Relaxed structures: I4/mmm TiAl3(112) on Pmc21 AlGaN2(100) [wurtzite (11-20)]

1 cell of TiAl3(112) on 1 of AlGaN2(100), with [11-1] along [001]; the film is strained by +0.7% and +0.7% in the plane and +0.0% along its normal. The learned potential PET-MAD placed the film on the substrate, for up to three pairs of terminations. DFT then relaxed up to 6 Å on each side of the interface, with the rest of the substrate held and the rest of the film rigid, and the same atoms of each slab alone.

The interface (30 Al, 12 Ga, 24 N and 6 Ti atoms), relaxed in r2SCAN+rVV10:
72
Lattice="5.0877 0 0 0 5.4351 0 0 0 44.8" pbc="T T F"
N 3.234 1.844 7.031
N 0.689 3.591 7.031
Al 4.994 1.993 7.243
Al 2.449 3.441 7.246
Ga 2.554 0.9 8.547
Ga 0.01 4.534 8.549
N 0.597 0.937 8.599
N 3.14 4.497 8.601
Al 0.003 1.819 10.19
N 3.195 1.841 10.165
N 0.65 3.593 10.165
Al 2.546 3.615 10.191
N 0.588 0.94 11.743
Ga 2.547 0.913 11.739
Ga 0.003 4.521 11.739
N 3.132 4.494 11.743
Al 0 1.816 13.308
N 3.199 1.854 13.308
N 0.655 3.581 13.308
Al 2.544 3.619 13.308
N 0.58 0.944 14.879
Ga 2.542 0.915 14.879
N 3.124 4.491 14.879
Ga 5.086 4.52 14.879
Al 0 1.816 16.449
N 3.199 1.854 16.449
N 0.655 3.581 16.449
Al 2.544 3.619 16.449
N 0.58 0.944 18.02
Ga 2.542 0.915 18.02
N 3.124 4.491 18.02
Ga 5.086 4.52 18.02
Al 0 1.814 19.595
N 3.197 1.851 19.59
N 0.653 3.581 19.588
Al 2.543 3.618 19.589
N 0.583 0.934 21.163
Ga 2.538 0.914 21.157
N 3.128 4.498 21.151
Ga 5.083 4.518 21.155
N 3.211 1.878 22.713
N 0.67 3.549 22.704
Al 2.552 3.633 22.73
Al 0.002 1.792 22.754
N 3.148 4.552 24.238
N 0.596 0.885 24.264
Ga 2.539 0.97 24.261
Ga 0.03 4.443 24.265
Al 0.522 0.825 26.203
Ti 3.24 4.645 26.222
Al 3.043 1.983 26.539
Al 0.682 3.515 26.552
Al 2.095 0.672 28.64
Ti 4.681 2.077 28.615
Al 2.143 3.415 28.731
Al 4.651 4.793 28.665
Al 3.598 0.744 30.933
Al 1.054 2.103 30.933
Al 3.598 3.462 30.933
Ti 1.054 4.821 30.933
Al 5.048 0.744 33.214
Ti 2.504 2.103 33.214
Al 5.048 3.462 33.214
Al 2.504 4.821 33.214
Al 1.42 0.747 35.491
Al 3.941 2.103 35.456
Al 1.419 3.46 35.491
Ti 3.972 4.821 35.525
Ti 0.307 2.106 37.705
Al 2.921 0.787 37.758
Al 2.92 3.428 37.756
Al 0.515 4.825 37.809

The strained slab of I4/mmm TiAl3(112) alone (18 Al and 6 Ti atoms), relaxed in r2SCAN+rVV10:
24
Lattice="5.0877 0 0 0 5.4351 0 0 0 25.6" pbc="T T F"
Al 3.071 2.072 7.006
Al 0.672 0.663 7.098
Al 0.672 3.481 7.098
Ti 3.262 4.79 7.185
Ti 4.679 2.072 9.324
Al 2.147 0.708 9.374
Al 2.147 3.436 9.374
Al 4.713 4.79 9.412
Al 3.605 0.713 11.659
Al 1.061 2.071 11.659
Al 3.605 3.43 11.659
Ti 1.061 4.789 11.659
Al 5.055 0.713 13.94
Ti 2.511 2.071 13.94
Al 5.055 3.43 13.94
Al 2.511 4.789 13.94
Al 1.427 0.715 16.217
Al 3.949 2.072 16.181
Al 1.426 3.428 16.217
Ti 3.979 4.789 16.251
Ti 0.314 2.075 18.431
Al 2.929 0.755 18.483
Al 2.928 3.396 18.481
Al 0.522 4.794 18.535

The interface (30 Al, 12 Ga, 24 N and 6 Ti atoms), relaxed in r2SCAN+rVV10:
72
Lattice="5.0877 0 0 0 5.4351 0 0 0 44.8" pbc="T T F"
N 0.616 0.947 7.026
N 3.158 4.485 7.026
Ga 2.424 0.736 7.206
Ga 4.968 4.695 7.206
Al 0.004 1.836 8.534
Al 2.545 3.597 8.533
N 3.204 1.845 8.559
N 0.656 3.588 8.56
N 0.579 0.953 10.136
N 3.122 4.481 10.135
Ga 2.541 0.906 10.159
Ga 5.083 4.528 10.16
N 3.194 1.85 11.709
Al 5.086 1.818 11.71
N 0.649 3.585 11.709
Al 2.541 3.617 11.71
N 0.58 0.944 13.278
Ga 2.542 0.915 13.278
N 3.124 4.491 13.278
Ga 5.086 4.52 13.278
Al 0 1.816 14.849
N 3.199 1.854 14.849
N 0.655 3.581 14.849
Al 2.544 3.619 14.849
N 0.58 0.944 16.42
Ga 2.542 0.915 16.42
N 3.124 4.491 16.42
Ga 5.086 4.52 16.42
Al 0 1.816 17.991
N 3.199 1.854 17.991
N 0.655 3.581 17.991
Al 2.544 3.619 17.991
N 0.586 0.936 19.554
Ga 2.544 0.915 19.559
Ga 0.001 4.516 19.565
N 3.13 4.495 19.557
Al 0.003 1.812 21.115
N 3.2 1.853 21.131
N 0.654 3.579 21.141
Al 2.545 3.619 21.119
N 0.602 0.907 22.666
Ga 2.551 0.919 22.715
N 3.139 4.517 22.68
Ga 5.086 4.504 22.736
Al 0.009 1.798 24.179
N 3.229 1.894 24.233
Al 2.524 3.617 24.188
N 0.672 3.537 24.255
Al 0.572 3.48 26.226
Ti 3.26 1.89 26.259
Al 0.694 0.752 26.54
Al 3.081 4.652 26.54
Ti 4.712 4.738 28.631
Al 2.164 0.643 28.728
Al 4.678 2.019 28.683
Al 2.126 3.336 28.656
Al 3.624 0.686 30.945
Ti 1.08 2.045 30.945
Al 3.624 3.404 30.945
Al 1.08 4.763 30.945
Al 5.074 0.686 33.226
Al 2.53 2.045 33.226
Al 5.074 3.404 33.226
Ti 2.53 4.763 33.226
Al 1.444 0.684 35.503
Ti 3.998 2.046 35.537
Al 1.446 3.407 35.503
Al 3.967 4.763 35.468
Ti 0.333 4.766 37.718
Al 2.946 0.652 37.768
Al 0.54 2.05 37.821
Al 2.947 3.446 37.77
